Relaxed surfaces of RbAlF4 (P4/mbm)

Miller indices refer to the conventional cell with roughly a = 5.1 Å, c = 6.3 Å. A slab's termination, or an adsorbate's site, needn't be the most stable one. Unless it was free, the lattice is the bulk crystal's, which may come from another functional.

A (110) slab (6 Al, 24 F and 6 Rb atoms), relaxed in r2SCAN+rVV10 with the first 16 atoms held:
36
Lattice="6.235 0 0 0 7.1844 0 0 0 26.6766" pbc="T T F"
Rb 3.118 1.796 11.542
F 0 3.952 11.542
Rb 3.118 5.388 11.542
F 0 6.825 11.542
F 0 1.796 12.979
Al 0 0 13.338
F 1.76 0 13.338
F 4.475 0 13.338
Al 0 3.592 13.338
F 1.76 3.592 13.338
F 4.475 3.592 13.338
F 0 5.388 13.698
F 0 0.359 15.134
Rb 3.118 1.796 15.134
F 0 3.233 15.134
Rb 3.118 5.388 15.134
Rb 3.118 1.328 7.937
F 0 0.492 8.04
F 1.616 3.415 9.286
F 4.619 3.415 9.286
F 0 5.34 9.424
Al 0 0.019 9.718
Al 0 3.581 9.814
F 1.759 0.007 9.853
F 4.476 0.007 9.853
F 0 1.827 10.255
F 0 5.344 16.555
F 1.756 0.027 16.818
F 4.479 0.027 16.818
Al 0 3.579 16.852
Al 0 7.159 16.985
F 0 1.835 17.286
F 1.657 3.621 17.285
F 4.578 3.621 17.285
Rb 3.118 1.388 18.683
F 0 6.913 18.697

A (110) slab (6 Al, 24 F and 6 Rb atoms), relaxed in r2SCAN+rVV10 with the first 18 atoms held:
36
Lattice="6.235 0 0 0 7.1844 0 0 0 26.6766" pbc="T T F"
Al 0 0 11.542
F 1.76 0 11.542
F 4.475 0 11.542
Al 0 3.592 11.542
F 1.76 3.592 11.542
F 4.475 3.592 11.542
F 0 5.388 11.902
F 0 0.359 13.338
Rb 3.118 1.796 13.338
F 0 3.233 13.338
Rb 3.118 5.388 13.338
F 0 5.388 14.775
Al 0 0 15.134
F 1.76 0 15.134
F 4.475 0 15.134
Al 0 3.592 15.134
F 1.76 3.592 15.134
F 4.475 3.592 15.134
F 0.907 0.417 7.379
F 4.873 5.828 7.605
Al 5.705 7.175 8.098
F 4.613 1.236 8.282
Rb 2.269 1.939 9.42
F 0.033 6.831 9.708
F 0.083 3.897 9.794
Rb 3.188 5.323 9.833
F 0.022 1.762 11.183
F 6.213 1.762 15.494
Rb 3.047 5.323 16.844
F 6.152 3.897 16.883
F 6.202 6.831 16.969
Rb 3.966 1.939 17.257
F 1.622 1.236 18.395
Al 0.53 7.175 18.579
F 1.362 5.828 19.072
F 5.328 0.417 19.298

A (110) slab (6 Al, 24 F and 6 Rb atoms), relaxed in r2SCAN+rVV10 with the first 12 atoms held:
36
Lattice="6.235 0 0 0 7.1844 0 0 0 25.24" pbc="T T F"
F 0 0.359 11.542
Rb 3.118 1.796 11.542
F 0 3.233 11.542
Rb 3.118 5.388 11.542
F 0 5.388 12.979
Al 0 0 13.338
F 1.76 0 13.338
F 4.475 0 13.338
Al 0 3.592 13.338
F 1.76 3.592 13.338
F 4.475 3.592 13.338
F 0 1.796 13.698
F 0 3.873 7.956
F 0 6.904 7.956
Rb 3.118 5.388 8.118
Rb 3.118 1.796 8.166
F 0 1.796 9.434
Al 0 3.606 9.691
Al 0 7.171 9.691
F 1.787 3.595 9.751
F 4.448 3.595 9.751
F 1.787 7.181 9.751
F 4.448 7.181 9.751
F 0 5.388 10.118
F 0 3.985 15.124
F 0 6.791 15.124
Rb 3.118 1.796 15.439
Rb 3.118 5.388 15.519
F 0 1.796 16.567
Al 0 3.618 16.83
Al 0 7.159 16.83
F 1.651 0.061 17.184
F 4.584 0.061 17.184
F 1.651 3.531 17.184
F 4.584 3.531 17.184
F 0 5.388 17.274

A (110) slab (10 Al, 40 F and 10 Rb atoms), relaxed in r2SCAN+rVV10 with the first 18 atoms held:
60
Lattice="6.235 0 0 0 7.1844 0 0 0 33.861" pbc="T T F"
F 0 5.388 13.698
F 0 0.359 15.134
Rb 3.118 1.796 15.134
F 0 3.233 15.134
Rb 3.118 5.388 15.134
F 0 5.388 16.571
Al 0 0 16.931
F 1.76 0 16.931
F 4.475 0 16.931
Al 0 3.592 16.931
F 1.76 3.592 16.931
F 4.475 3.592 16.931
F 0 1.796 17.29
Rb 3.118 1.796 18.727
F 0 3.952 18.727
Rb 3.118 5.388 18.727
F 0 6.825 18.727
F 0 1.796 20.163
Rb 3.118 1.395 7.937
F 0 0.537 8.042
F 1.614 3.448 9.292
F 4.621 3.448 9.292
F 0 5.373 9.413
Al 0 0.05 9.719
F 1.756 0.043 9.835
F 4.479 0.043 9.835
Al 0 3.611 9.835
F 0 1.853 10.272
Rb 3.118 5.368 11.3
F 0 4.007 11.542
Rb 3.118 1.775 11.551
F 0 6.815 11.552
F 0 1.813 12.995
Al 0 0.001 13.324
F 1.762 0.003 13.335
F 4.473 0.003 13.335
F 1.757 3.604 13.304
F 4.478 3.604 13.304
Al 0 3.6 13.362
Al 0 3.592 20.492
F 1.757 3.584 20.545
F 4.478 3.584 20.545
Al 0 7.175 20.542
F 1.761 7.172 20.524
F 4.474 7.172 20.524
F 0 5.371 20.883
F 0 0.358 22.317
Rb 3.118 1.758 22.278
F 0 3.207 22.31
Rb 3.118 5.358 22.57
F 0 5.351 23.734
F 1.754 0.052 24.026
F 4.481 0.052 24.026
Al 0 3.576 24.015
Al 0 7.17 24.18
F 0 1.842 24.483
F 1.653 3.632 24.473
F 4.582 3.632 24.473
Rb 3.118 1.463 25.857
F 0 6.907 25.888
